Relaxed structures from a DFT study of interstitial Si in In4AsP3 (P-43m)

They can include metastable forms and reference structures, such as a clean host or a free molecule. Learned potentials proposed many of the starting structures, and made any amorphous part.

A periodic cell (As6In24P18Si, charge +2), relaxed in r2SCAN+rVV10:
49
Lattice="-5.9341 -5.9341 5.9341 -5.9341 5.9341 5.9341 -5.9341 0 -11.8683" pbc="T T T"
P -8.899 -0.017 -8.901
In -7.468 1.507 -7.46
In -10.344 -1.521 -7.439
As -5.882 0.061 -5.991
P -8.941 2.929 -5.955
P -8.828 -3.03 -5.851
In -10.548 -4.418 -4.42
In -7.434 -1.312 -4.44
In -10.401 1.491 -4.443
P -2.968 -0.023 -2.959
P -11.86 3.01 -3.018
P -11.933 -2.903 -2.941
P -8.936 0.06 -2.929
P -5.904 2.931 -2.941
In -13.358 1.504 -1.653
In -10.325 -1.542 -1.528
In -4.43 -1.521 -1.513
In -7.418 1.504 -1.48
In -10.35 4.413 -1.525
In -7.448 -4.42 -1.336
As -11.892 0.019 0.032
As -5.937 -0.028 -0.006
P -8.842 3.023 -0.019
P -8.915 -2.92 0.065
In -10.336 -4.445 1.531
In -13.369 -1.676 1.496
In -1.541 -1.488 1.469
Si -13.355 1.492 1.494
In -10.194 1.51 1.493
In -4.436 1.477 1.504
In -7.404 -1.486 1.555
In -7.405 4.431 1.555
P -14.773 0.063 2.899
P -11.946 2.91 2.894
P -5.92 -2.97 2.989
P -8.874 -0.011 3.014
P -5.915 2.944 2.975
In -7.467 -4.412 4.417
In -10.362 -1.509 4.434
In -7.414 1.511 4.449
P -8.929 -2.987 5.934
As -5.928 -0.034 5.929
P -8.911 2.962 5.916
As -5.966 5.914 5.881
As -11.839 -0.023 5.97
In -7.487 -1.495 7.4
In -10.366 1.537 7.438
P -8.93 -0.006 8.871
In -10.358 -1.51 10.347

A periodic cell (As6In24P18Si, charge +4), relaxed in r2SCAN+rVV10:
49
Lattice="-5.9341 -5.9341 5.9341 -5.9341 5.9341 5.9341 -5.9341 0 -11.8683" pbc="T T T"
In -7.537 -1.598 -10.192
P -8.891 0.016 -8.806
In -7.361 1.457 -7.374
In -10.299 4.236 -7.355
In -10.426 -1.344 -7.303
P -8.804 2.928 -5.856
As -5.92 -0.026 -5.847
As -11.917 0.099 -5.791
As -11.786 -5.845 -5.664
P -9.048 -3.15 -5.707
In -13.237 -1.668 -4.46
Si -10.354 -4.455 -4.261
In -7.392 -1.478 -4.295
In -10.293 1.514 -4.328
In -4.475 1.54 -4.327
P -11.702 -3.119 -2.989
P -14.779 -0.015 -2.973
P -8.878 -0.006 -2.884
P -2.99 0.013 -2.902
P -11.818 3.004 -2.904
P -5.977 3.006 -2.897
In -7.466 -4.384 -1.493
In -10.282 -1.561 -1.473
In -4.479 -1.476 -1.488
In -13.156 1.429 -1.445
In -7.426 1.529 -1.428
In -10.345 4.483 -1.443
P -8.882 3.014 0.029
P -8.914 -3.021 0.07
As -11.777 -0.083 0.072
As -5.928 0.005 0.069
In -7.547 -1.434 1.465
In -10.314 1.534 1.524
In -13.389 -1.45 1.573
In -4.476 1.495 1.619
In -7.468 4.463 1.572
P -14.945 0.132 2.922
P -5.928 -2.953 3.035
P -8.905 0.005 3.03
P -11.851 2.933 3.001
P -5.973 2.999 3.034
In -7.637 -4.378 4.54
In -10.393 -1.481 4.456
In -7.454 1.509 4.452
As -11.945 -0.017 5.926
P -8.861 3.051 5.905
P -8.998 -2.928 6.054
In -10.353 1.525 7.215
In -10.405 1.405 10.326

A periodic cell (As6In24P18Si), relaxed in r2SCAN+rVV10:
49
Lattice="-5.9341 -5.9341 5.9341 -5.9341 5.9341 5.9341 -5.9341 0 -11.8683" pbc="T T T"
In -7.418 1.41 -7.29
P -8.741 -2.721 -6.496
As -11.779 -0.042 -5.966
P -8.873 3.023 -5.924
In -10.342 -4.433 -5.635
As -6.263 -0.218 -5.626
In -13.178 -1.684 -4.474
In -10.291 1.508 -4.47
In -4.627 1.485 -4.494
In -13.306 4.468 -4.433
In -7.966 -2.02 -4.08
Si -9.769 -3.944 -3.298
P -14.661 -0.113 -3.07
P -3.072 0.006 -3.08
P -11.733 3.036 -3.045
P -9.018 0.004 -2.871
P -11.771 -3.025 -2.706
In -13.226 1.505 -1.712
In -4.411 -1.493 -1.51
In -7.484 1.528 -1.529
In -10.488 -1.343 -1.263
In -7.319 -4.436 -1.233
In -10.551 4.415 -1.229
As -5.963 -0.002 -0.061
P -8.991 -2.962 0.067
P -8.93 2.926 0.053
As -12.034 0.151 0.177
In -4.411 1.54 1.325
In -7.468 -1.496 1.472
In -7.47 4.382 1.546
In -10.357 1.528 1.617
In -13.563 -1.377 1.665
P -5.888 -2.965 2.827
P -2.879 0.175 2.806
P -5.915 2.862 2.887
P -11.943 -2.9 2.969
P -8.87 -0.004 2.992
P -11.869 2.911 3.098
P -14.906 0.02 3.413
In -4.44 -1.311 4.102
In -7.511 -4.397 4.182
In -10.352 -1.502 4.4
In -7.4 1.482 4.457
As -6.102 5.723 5.498
P -8.817 -2.969 5.824
P -8.839 2.994 5.925
As -11.765 -0.099 6.073
In -10.217 1.467 7.427
In -10.259 -1.639 10.165

A periodic cell (As6In24P18Si, charge -2), relaxed in r2SCAN+rVV10:
49
Lattice="-5.9341 -5.9341 5.9341 -5.9341 5.9341 5.9341 -5.9341 0 -11.8683" pbc="T T T"
P -8.804 -0.067 -8.904
In -10.244 -1.569 -7.437
In -7.378 1.22 -7.172
P -8.868 -3.066 -5.909
P -8.896 2.732 -5.757
As -5.86 -0.291 -5.706
In -10.462 -4.556 -4.541
In -13.249 4.431 -4.491
In -4.391 1.426 -4.403
In -7.488 -1.686 -4.278
In -10.391 1.384 -4.267
P -2.889 -0.056 -2.978
P -5.916 2.908 -2.996
P -11.869 2.93 -2.925
P -8.886 -0.109 -2.844
Si -11.605 -3.435 -2.585
P -13.219 -1.937 -2.576
In -15.771 -1.794 -1.804
In -4.381 -1.535 -1.56
In -13.424 1.413 -1.598
In -7.392 1.455 -1.495
In -10.309 4.358 -1.497
In -10.217 -1.711 -1.373
As -11.863 -0.081 -0.062
As -5.853 -0.042 -0.007
P -8.858 2.895 0.021
P -8.733 -3.057 0.179
In -13.369 -1.588 1.477
In -10.44 1.47 1.472
In -4.302 1.465 1.485
In -7.37 4.377 1.49
In -7.417 -1.41 1.576
P -14.838 -0.083 2.922
P -5.822 2.927 2.892
P -5.989 -2.861 3.033
P -8.916 0.065 2.972
P -11.865 2.853 3.07
In -10.331 -1.566 4.34
In -7.305 -4.549 4.436
In -13.421 1.381 4.446
In -7.36 1.555 4.378
As -5.717 5.667 5.703
P -8.867 -3.031 5.8
As -5.847 0.026 5.845
As -11.828 -0.064 5.892
P -8.85 3 5.88
In -7.789 -1.111 7.093
In -10.583 1.778 7.285
P -9.183 0.356 8.712

A periodic cell (As6In24P18Si, charge -1, atomic moments summing to 0.5 μB), relaxed in r2SCAN+rVV10:
49
Lattice="-5.9341 -5.9341 5.9341 -5.9341 5.9341 5.9341 -5.9341 0 -11.8683" pbc="T T T"
In -10.276 -1.577 -7.392
In -7.517 1.342 -7.35
P -8.826 -3.043 -5.918
As -11.83 -0.052 -5.93
As -5.895 -0.108 -5.881
P -8.986 2.784 -5.79
In -10.362 -4.557 -4.544
In -13.309 4.379 -4.461
In -7.41 -1.592 -4.369
In -10.413 1.394 -4.258
P -2.924 -0.08 -3.006
P -5.896 2.923 -3.022
P -8.823 -0.056 -2.896
P -11.872 2.948 -2.915
Si -11.405 -3.308 -2.625
P -13.263 -2.149 -2.441
In -16.074 -1.643 -1.62
In -13.376 1.427 -1.555
In -4.383 -1.549 -1.537
In -7.372 1.499 -1.514
In -10.301 4.406 -1.525
In -10.07 -1.62 -1.334
As -11.825 -0.096 -0.064
As -5.883 -0.045 -0.019
P -8.868 2.919 -0.012
P -8.674 -3.063 0.183
In -13.358 -1.61 1.439
In -10.311 -4.483 1.499
In -10.399 1.471 1.456
In -4.367 1.451 1.485
In -7.384 4.359 1.483
In -7.362 -1.449 1.599
P -14.78 -0.084 2.901
P -2.942 -0.098 2.936
P -5.861 2.906 2.928
P -5.941 -2.922 3.048
P -8.89 0.04 2.958
P -11.839 2.895 3.004
In -10.358 -1.523 4.33
In -7.381 -4.536 4.385
In -13.371 1.417 4.411
In -7.37 1.489 4.421
P -8.955 -3.079 5.767
As -5.853 5.771 5.805
As -11.831 -0.053 5.91
P -8.863 2.952 5.899
In -7.756 -1.378 7.152
In -10.492 1.661 7.366
P -9.061 0.198 8.781

A periodic cell (As6In24P18Si, charge +1, atomic moments summing to 0.5 μB), relaxed in r2SCAN+rVV10:
49
Lattice="-5.9341 -5.9341 5.9341 -5.9341 5.9341 5.9341 -5.9341 0 -11.8683" pbc="T T T"
In -7.402 1.41 -7.376
P -9.013 -2.981 -6.109
As -11.832 -0.013 -5.968
P -8.869 2.996 -5.978
As -6.216 -0.226 -5.737
In -10.523 -4.579 -4.848
In -4.582 1.413 -4.553
In -13.283 -1.562 -4.47
In -10.358 1.563 -4.5
In -7.845 -1.884 -4.1
P -2.989 0.036 -3.083
P -14.755 -0.053 -3.024
P -11.85 3.009 -3.021
P -11.745 -3.076 -2.904
P -8.97 0.112 -2.947
Si -9.475 -3.528 -2.447
In -13.396 1.574 -1.617
In -7.411 1.574 -1.574
In -4.363 -1.457 -1.547
In -10.551 -1.128 -1.384
In -10.511 4.482 -1.407
P -9.034 -3.078 -0.193
As -5.93 0.018 -0.099
P -8.904 2.997 -0.072
As -12.06 0.206 0.154
In -7.447 -1.543 1.328
In -4.415 1.496 1.418
In -10.276 1.557 1.499
In -7.479 4.357 1.525
In -13.477 -1.459 1.563
P -5.93 -2.97 2.818
P -11.855 -2.927 2.885
P -8.85 -0.048 2.869
P -2.942 0.034 2.892
P -5.925 2.896 2.911
P -11.766 2.947 2.998
P -14.998 0.135 3.068
In -7.442 -4.407 4.273
In -10.259 -1.567 4.338
In -4.467 -1.452 4.274
In -7.421 1.449 4.386
In -13.006 1.352 4.525
As -6.087 5.746 5.69
P -8.821 -3.005 5.882
P -8.903 2.925 5.859
As -11.714 -0.217 6.028
In -10.292 1.467 7.405
In -7.496 4.375 7.407
In -10.311 -1.577 10.237

A periodic cell (As6In24P18Si, charge +3, atomic moments summing to 0.6 μB), relaxed in r2SCAN+rVV10:
49
Lattice="-5.9341 -5.9341 5.9341 -5.9341 5.9341 5.9341 -5.9341 0 -11.8683" pbc="T T T"
In -7.659 1.496 -7.451
P -8.885 -2.916 -6.043
As -5.899 0.047 -6.025
P -8.985 3.012 -5.931
In -10.359 -4.418 -4.671
In -10.419 1.493 -4.487
In -7.506 -1.556 -4.414
In -4.474 1.496 -4.271
P -2.963 -0.017 -2.96
P -8.887 0.064 -3.04
P -11.916 2.93 -3.031
P -11.769 -3.077 -2.882
P -5.976 3.008 -2.928
In -13.403 1.49 -1.568
Si -10.393 -4.439 -1.528
In -4.394 -1.516 -1.494
In -10.386 -1.297 -1.53
In -7.437 1.49 -1.511
In -10.389 4.221 -1.52
P -9.031 -3.077 -0.149
As -5.97 -0.055 -0.044
As -11.937 0.061 0.034
P -8.878 2.926 0.004
In -13.382 -1.546 1.475
In -7.437 -1.51 1.517
In -1.538 -1.511 1.481
In -10.332 1.489 1.503
In -4.505 1.49 1.472
In -7.463 4.421 1.504
P -5.961 -3.014 2.919
P -3.03 -0.02 2.898
P -5.981 2.933 2.945
P -11.807 3.02 2.898
P -8.924 -0.041 2.95
P -14.955 0.107 3.049
In -4.487 -1.507 4.344
In -7.457 -4.42 4.407
In -10.346 -1.508 4.45
In -13.169 1.517 4.388
In -7.459 1.466 4.413
In -4.489 4.415 4.363
P -8.927 -3.018 5.929
As -5.951 -0.059 5.916
P -8.897 2.937 5.915
As -5.983 5.898 5.88
As -11.854 -0.034 5.958
In -7.512 -1.512 7.391
In -10.342 1.495 7.421
P -8.917 -0.038 8.892

A periodic cell (As6In24P18Si, charge +4), relaxed in r2SCAN+rVV10:
49
Lattice="-5.9341 -5.9341 5.9341 -5.9341 5.9341 5.9341 -5.9341 0 -11.8683" pbc="T T T"
In -7.533 1.526 -7.507
In -10.199 -1.721 -7.39
As -6.119 -0.109 -6.068
P -8.863 -3.209 -5.959
P -9.017 2.891 -5.998
In -4.656 1.419 -4.578
In -10.477 -4.507 -4.478
In -7.549 -1.606 -4.479
In -10.469 1.435 -4.511
P -3.074 0.003 -3.142
P -11.993 2.896 -3.098
P -11.868 -2.892 -2.993
P -9.153 -0.232 -2.956
P -6.074 2.863 -3.048
Si -10.514 -1.579 -1.679
In -4.542 -1.52 -1.699
In -13.392 1.341 -1.67
In -7.644 1.437 -1.587
In -10.492 4.36 -1.643
P -9.288 -3.052 -0.408
As -11.838 -0.234 -0.222
As -6.068 -0.059 -0.079
As -0.13 0.001 -0.116
P -9.042 2.933 -0.13
In -7.822 -1.738 1.106
In -10.435 1.426 1.32
In -4.384 1.637 1.255
In -13.457 -1.609 1.386
In -1.588 -1.514 1.414
In -7.578 4.356 1.371
P -6.088 -2.911 2.796
P -14.938 -0.11 2.82
P -8.965 -0.071 2.83
In -6.101 -0.123 2.835
P -11.936 2.86 2.836
P -3.088 0 2.867
P -6.067 2.871 2.868
In -13.497 1.417 4.222
In -7.551 -4.454 4.277
In -10.537 -1.53 4.311
In -4.541 4.351 4.382
In -7.723 1.635 4.494
P -8.913 -2.895 5.749
As -6.005 -0.068 5.752
As -12.023 -0.013 5.839
P -9.125 3.046 5.92
In -10.496 1.452 7.348
In -7.52 -1.496 7.373
P -9.051 -0.067 8.806

A periodic cell (As6In24P18Si, charge +4), relaxed in HSE06:
49
Lattice="-5.9341 -5.9341 5.9341 -5.9341 5.9341 5.9341 -5.9341 0 -11.8683" pbc="T T T"
In -7.538 -1.599 -10.192
P -8.895 0.011 -8.804
In -7.367 1.457 -7.376
In -10.435 -1.343 -7.309
In -10.297 4.24 -7.347
As -5.924 -0.026 -5.851
P -8.808 2.922 -5.855
As -11.918 0.099 -5.792
As -11.78 -5.843 -5.664
P -9.042 -3.142 -5.711
In -13.232 -1.672 -4.463
Si -10.35 -4.449 -4.269
In -7.384 -1.471 -4.281
In -10.301 1.517 -4.328
In -4.476 1.535 -4.33
P -11.701 -3.123 -2.985
P -14.785 -0.022 -2.972
P -8.884 0.001 -2.886
P -2.983 0.018 -2.901
P -11.827 3.002 -2.897
P -5.983 3.007 -2.906
In -7.472 -4.382 -1.495
In -10.28 -1.561 -1.474
In -4.472 -1.474 -1.488
In -13.156 1.417 -1.447
In -7.429 1.531 -1.43
In -10.346 4.48 -1.443
P -8.883 3.012 0.033
P -8.915 -3.021 0.073
As -11.776 -0.086 0.074
As -5.926 0.008 0.066
In -7.549 -1.428 1.464
In -10.313 1.529 1.527
In -13.397 -1.449 1.567
In -4.472 1.494 1.614
In -7.465 4.46 1.573
P -14.952 0.131 2.922
P -5.928 -2.96 3.033
P -8.906 0.006 3.034
P -11.846 2.931 3.005
P -5.961 3 3.035
In -7.451 1.514 4.449
In -7.63 -4.377 4.542
In -10.397 -1.484 4.452
As -11.946 -0.015 5.925
P -8.864 3.046 5.907
P -8.996 -2.928 6.051
In -10.352 1.52 7.22
In -10.392 1.418 10.331

A periodic cell (As6In24P18Si, charge +3, net moment 1 μB), relaxed in HSE06:
49
Lattice="-5.9341 -5.9341 5.9341 -5.9341 5.9341 5.9341 -5.9341 0 -11.8683" pbc="T T T"
In -7.655 1.493 -7.451
P -8.888 -2.921 -6.04
As -5.897 0.05 -6.026
P -8.984 3.007 -5.934
In -10.359 -4.421 -4.665
In -10.416 1.494 -4.482
In -7.511 -1.563 -4.409
In -4.471 1.493 -4.273
P -2.963 -0.021 -2.96
P -8.886 0.062 -3.036
P -11.917 2.929 -3.028
P -11.767 -3.081 -2.88
P -5.973 3.006 -2.931
In -13.404 1.489 -1.567
Si -10.393 -4.443 -1.525
In -4.397 -1.517 -1.494
In -10.383 -1.305 -1.532
In -7.438 1.494 -1.51
In -10.392 4.226 -1.52
P -9.033 -3.078 -0.149
As -5.969 -0.05 -0.045
As -11.933 0.058 0.03
P -8.883 2.928 0.002
In -13.374 -1.555 1.465
In -7.427 -1.5 1.527
In -1.537 -1.511 1.481
In -10.335 1.489 1.501
In -4.502 1.491 1.473
In -7.463 4.419 1.501
P -5.96 -3.014 2.922
P -3.03 -0.018 2.899
P -5.981 2.936 2.943
P -11.81 3.016 2.901
P -8.927 -0.038 2.951
P -14.955 0.106 3.05
In -4.486 -1.506 4.347
In -7.459 -4.423 4.407
In -10.347 -1.509 4.448
In -13.174 1.516 4.39
In -7.459 1.471 4.412
In -4.489 4.416 4.363
P -8.926 -3.017 5.929
As -5.949 -0.052 5.914
P -8.895 2.939 5.915
As -5.983 5.899 5.88
As -11.855 -0.033 5.955
In -7.518 -1.5 7.382
In -10.345 1.497 7.417
P -8.921 -0.034 8.891

A periodic cell (As6In24P18Si, charge +2), relaxed in HSE06:
49
Lattice="-5.9341 -5.9341 5.9341 -5.9341 5.9341 5.9341 -5.9341 0 -11.8683" pbc="T T T"
In -7.472 1.505 -7.461
As -5.895 0.058 -5.981
P -8.933 2.935 -5.954
P -8.835 -3.02 -5.864
As -11.867 -0.025 -5.933
In -10.541 -4.417 -4.422
In -7.436 -1.321 -4.432
In -10.392 1.498 -4.444
P -2.965 -0.016 -2.969
P -11.859 3.001 -3.015
P -11.924 -2.92 -2.941
P -8.931 0.058 -2.932
P -5.909 2.936 -2.941
In -13.362 1.502 -1.659
In -10.32 -1.547 -1.536
In -4.411 -1.505 -1.5
In -7.416 1.505 -1.48
In -10.365 4.406 -1.511
In -7.447 -4.422 -1.333
As -11.893 0.019 0.026
As -5.936 -0.022 0.001
P -8.852 3.008 -0.018
P -8.917 -2.929 0.058
In -10.342 -4.438 1.531
In -13.368 -1.671 1.498
In -7.411 -1.488 1.55
In -1.536 -1.493 1.472
Si -13.359 1.5 1.494
In -10.2 1.505 1.496
In -4.429 1.489 1.506
In -7.413 4.429 1.545
P -14.776 0.059 2.906
P -11.938 2.914 2.903
P -5.928 -2.975 2.98
P -8.874 -0.01 3.009
P -2.963 -0.017 2.961
P -5.919 2.951 2.97
In -7.463 -4.417 4.42
In -10.358 -1.51 4.433
In -4.432 -1.505 4.412
In -7.415 1.515 4.442
P -8.918 -2.982 5.932
P -8.908 2.957 5.922
As -5.962 5.913 5.891
As -11.839 -0.023 5.969
In -7.478 -1.501 7.409
In -10.364 1.532 7.441
P -8.926 -0.011 8.872
In -10.358 -1.511 10.348

A periodic cell (As6In24P18Si, charge +1, net moment 1 μB), relaxed in HSE06:
49
Lattice="-5.9341 -5.9341 5.9341 -5.9341 5.9341 5.9341 -5.9341 0 -11.8683" pbc="T T T"
In -7.392 1.411 -7.375
P -9.008 -2.985 -6.102
P -8.873 2.986 -5.979
As -6.207 -0.225 -5.742
In -10.518 -4.572 -4.845
In -4.581 1.412 -4.558
In -13.285 -1.553 -4.477
In -10.361 1.561 -4.493
In -7.84 -1.88 -4.104
P -2.998 0.032 -3.079
P -14.765 -0.053 -3.028
P -11.851 3.009 -3.013
P -11.747 -3.07 -2.911
P -8.969 0.104 -2.949
Si -9.475 -3.529 -2.446
In -13.4 1.569 -1.616
In -7.421 1.574 -1.57
In -4.368 -1.467 -1.547
In -10.542 -1.134 -1.393
In -10.504 4.492 -1.415
P -9.03 -3.073 -0.187
As -5.933 0.018 -0.104
P -8.911 3 -0.07
As -12.053 0.2 0.148
In -7.441 -1.54 1.335
In -4.414 1.49 1.42
In -10.28 1.556 1.502
In -7.483 4.362 1.522
In -13.467 -1.469 1.553
P -5.935 -2.975 2.828
P -11.856 -2.936 2.888
P -8.854 -0.051 2.87
P -2.94 0.037 2.902
P -5.923 2.901 2.906
P -11.776 2.945 2.995
P -14.982 0.135 3.056
In -7.453 -4.413 4.276
In -10.266 -1.569 4.341
In -4.461 -1.461 4.276
In -4.38 4.357 4.308
In -7.421 1.453 4.378
In -13.01 1.36 4.525
As -6.087 5.751 5.699
P -8.827 -3.003 5.885
As -5.893 -0.01 5.891
P -8.893 2.929 5.861
As -11.717 -0.21 6.03
In -10.292 1.475 7.404
In -7.493 4.379 7.414

A periodic cell (As6In24P18Si), relaxed in HSE06:
49
Lattice="-5.9341 -5.9341 5.9341 -5.9341 5.9341 5.9341 -5.9341 0 -11.8683" pbc="T T T"
In -7.404 1.411 -7.288
P -8.737 -2.734 -6.484
As -11.781 -0.038 -5.972
P -8.87 3.015 -5.922
In -10.343 -4.438 -5.638
As -6.255 -0.218 -5.627
In -13.184 -1.668 -4.473
In -10.296 1.507 -4.467
In -4.627 1.48 -4.495
In -13.308 4.467 -4.432
In -7.963 -2.013 -4.075
Si -9.773 -3.938 -3.306
P -14.674 -0.109 -3.066
P -3.077 0 -3.08
P -11.736 3.036 -3.041
P -9.009 0.011 -2.874
P -11.776 -3.015 -2.707
In -13.226 1.5 -1.712
In -4.415 -1.496 -1.508
In -7.483 1.53 -1.522
In -10.471 -1.352 -1.275
In -7.328 -4.428 -1.243
In -10.544 4.43 -1.241
As -5.963 -0.002 -0.054
P -8.938 2.932 0.05
P -8.991 -2.964 0.07
As -12.018 0.141 0.163
In -4.408 1.536 1.336
In -7.468 -1.498 1.474
In -7.472 4.383 1.541
In -10.362 1.53 1.615
In -13.546 -1.381 1.654
P -5.893 -2.967 2.837
P -2.876 0.171 2.818
P -5.918 2.866 2.888
P -11.941 -2.905 2.969
P -8.876 -0.007 2.989
P -11.871 2.917 3.094
P -14.895 0.023 3.397
In -4.433 -1.322 4.113
In -7.519 -4.403 4.185
In -4.328 4.292 4.239
In -10.354 -1.504 4.405
In -7.405 1.482 4.452
As -6.104 5.722 5.5
P -8.817 -2.969 5.832
P -8.838 2.994 5.926
As -11.776 -0.091 6.066
In -10.226 1.471 7.426

A periodic cell (As6In24P18Si, charge -1, net moment 1 μB), relaxed in HSE06:
49
Lattice="-5.9341 -5.9341 5.9341 -5.9341 5.9341 5.9341 -5.9341 0 -11.8683" pbc="T T T"
In -10.288 -1.58 -7.394
In -7.522 1.341 -7.351
P -8.829 -3.044 -5.923
As -5.895 -0.103 -5.889
As -11.836 -0.048 -5.932
P -8.976 2.797 -5.801
In -10.348 -4.561 -4.536
In -13.311 4.378 -4.458
In -7.408 -1.591 -4.377
In -10.402 1.399 -4.274
P -2.922 -0.078 -3
P -5.898 2.909 -3.023
P -8.822 -0.056 -2.904
P -11.867 2.943 -2.923
Si -11.393 -3.306 -2.614
P -13.257 -2.165 -2.449
In -16.088 -1.637 -1.613
In -13.371 1.427 -1.553
In -4.386 -1.548 -1.534
In -7.376 1.493 -1.51
In -10.303 4.403 -1.525
In -10.077 -1.603 -1.327
As -11.831 -0.091 -0.054
As -5.877 -0.038 -0.014
P -8.869 2.92 -0.009
P -8.68 -3.059 0.175
In -13.354 -1.61 1.444
In -10.307 -4.488 1.495
In -10.393 1.466 1.458
In -4.362 1.458 1.491
In -7.385 4.365 1.48
In -7.366 -1.451 1.592
P -14.776 -0.088 2.908
P -2.949 -0.105 2.94
P -5.867 2.911 2.928
P -5.944 -2.927 3.038
P -8.891 0.035 2.96
P -11.837 2.894 2.999
In -10.37 -1.526 4.324
In -7.382 -4.529 4.389
In -13.367 1.419 4.413
In -7.373 1.49 4.419
P -8.965 -3.073 5.758
As -5.857 5.778 5.816
As -11.828 -0.046 5.91
P -8.864 2.95 5.898
In -7.759 -1.38 7.152
In -10.478 1.65 7.375
P -9.051 0.185 8.791

A periodic cell (As6In24P18Si, charge -2), relaxed in HSE06:
49
Lattice="-5.9341 -5.9341 5.9341 -5.9341 5.9341 5.9341 -5.9341 0 -11.8683" pbc="T T T"
P -8.811 -0.074 -8.9
In -10.262 -1.569 -7.438
In -7.38 1.217 -7.179
P -8.878 -3.069 -5.915
P -8.892 2.74 -5.768
As -5.859 -0.284 -5.713
In -10.456 -4.559 -4.532
In -13.249 4.437 -4.492
In -4.382 1.423 -4.405
In -7.487 -1.687 -4.29
In -10.38 1.386 -4.278
P -2.889 -0.06 -2.974
P -5.915 2.895 -2.995
P -8.883 -0.114 -2.85
P -11.861 2.935 -2.938
Si -11.613 -3.427 -2.582
P -13.231 -1.934 -2.572
In -15.781 -1.792 -1.805
In -4.384 -1.533 -1.552
In -13.409 1.42 -1.596
In -7.396 1.451 -1.491
In -10.309 4.358 -1.496
In -10.232 -1.7 -1.37
As -11.871 -0.078 -0.048
As -5.85 -0.032 0.002
P -8.859 2.896 0.025
P -8.739 -3.055 0.168
In -13.368 -1.594 1.484
In -10.431 1.464 1.474
In -4.294 1.475 1.489
In -7.369 4.382 1.486
In -7.418 -1.42 1.569
P -14.837 -0.085 2.926
P -5.828 2.928 2.891
P -5.993 -2.873 3.028
P -8.914 0.054 2.973
P -11.86 2.853 3.064
In -10.344 -1.565 4.341
In -7.307 -4.55 4.44
In -13.416 1.384 4.445
In -7.36 1.55 4.374
As -5.715 5.672 5.705
P -8.873 -3.026 5.789
As -5.856 0.028 5.848
As -11.825 -0.052 5.895
P -8.844 3 5.878
In -7.791 -1.12 7.098
In -10.562 1.768 7.295
P -9.165 0.35 8.725

A periodic cell (As6In24P18Si, charge +4), relaxed in HSE06:
49
Lattice="-5.9341 -5.9341 5.9341 -5.9341 5.9341 5.9341 -5.9341 0 -11.8683" pbc="T T T"
In -7.534 1.521 -7.505
In -10.204 -1.721 -7.39
As -6.117 -0.109 -6.063
P -8.861 -3.21 -5.965
P -9.025 2.889 -6.004
In -4.658 1.42 -4.572
In -10.473 -4.505 -4.478
In -7.548 -1.608 -4.476
In -10.475 1.433 -4.514
P -3.078 0 -3.138
P -11.991 2.899 -3.1
P -11.866 -2.895 -2.986
P -9.148 -0.223 -2.959
P -6.079 2.863 -3.045
Si -10.514 -1.567 -1.677
In -4.542 -1.526 -1.695
In -13.39 1.339 -1.678
In -7.64 1.437 -1.578
In -10.492 4.364 -1.643
P -9.292 -3.052 -0.409
As -11.839 -0.227 -0.216
As -6.061 -0.065 -0.069
As -0.126 0.001 -0.115
P -9.038 2.938 -0.128
In -7.829 -1.733 1.1
In -10.424 1.424 1.324
In -4.382 1.637 1.26
In -13.458 -1.614 1.382
In -1.589 -1.511 1.416
In -7.575 4.36 1.376
P -6.097 -2.905 2.792
P -14.934 -0.11 2.817
P -8.959 -0.078 2.838
In -6.106 -0.128 2.833
P -11.932 2.857 2.832
P -3.097 -0.002 2.871
P -6.062 2.867 2.867
In -13.497 1.419 4.219
In -7.551 -4.457 4.275
In -10.535 -1.535 4.312
In -4.543 4.356 4.375
In -7.721 1.641 4.486
P -8.908 -2.896 5.75
As -6.01 -0.067 5.739
As -12.024 -0.015 5.834
P -9.125 3.044 5.924
In -10.503 1.453 7.349
In -7.515 -1.497 7.373
P -9.052 -0.066 8.799

A periodic cell (As6In24P18Si, charge +4), relaxed in DD-RSH-CAM:
49
Lattice="-5.9341 -5.9341 5.9341 -5.9341 5.9341 5.9341 -5.9341 0 -11.8683" pbc="T T T"
In -7.539 -1.599 -10.193
P -8.895 0.011 -8.802
In -7.364 1.459 -7.379
In -10.433 -1.344 -7.304
In -10.296 4.241 -7.344
P -8.804 2.921 -5.855
As -5.925 -0.028 -5.85
As -11.92 0.101 -5.788
As -11.783 -5.846 -5.659
P -9.04 -3.142 -5.708
In -13.232 -1.675 -4.459
Si -10.35 -4.449 -4.274
In -7.387 -1.474 -4.282
In -10.298 1.519 -4.327
In -4.479 1.535 -4.326
P -11.696 -3.127 -2.988
P -14.784 -0.023 -2.974
P -8.883 0 -2.886
P -2.982 0.019 -2.9
P -11.825 3.003 -2.898
P -5.987 3.009 -2.906
In -7.474 -4.382 -1.498
In -10.279 -1.565 -1.476
In -4.474 -1.474 -1.491
In -13.157 1.421 -1.446
In -7.428 1.529 -1.43
In -10.344 4.482 -1.446
P -8.882 3.014 0.03
P -8.916 -3.026 0.075
As -11.774 -0.089 0.073
As -5.925 0.006 0.069
In -7.549 -1.432 1.465
In -10.311 1.529 1.524
In -13.4 -1.445 1.568
In -4.473 1.495 1.619
In -7.466 4.461 1.574
P -14.957 0.136 2.917
P -5.929 -2.958 3.03
P -8.906 0.005 3.034
P -11.845 2.927 3.001
P -5.962 3.004 3.036
In -7.451 1.513 4.448
In -7.628 -4.376 4.546
In -10.397 -1.485 4.451
As -11.948 -0.015 5.923
P -8.862 3.05 5.902
P -9 -2.926 6.054
In -10.35 1.523 7.218
In -10.392 1.418 10.332
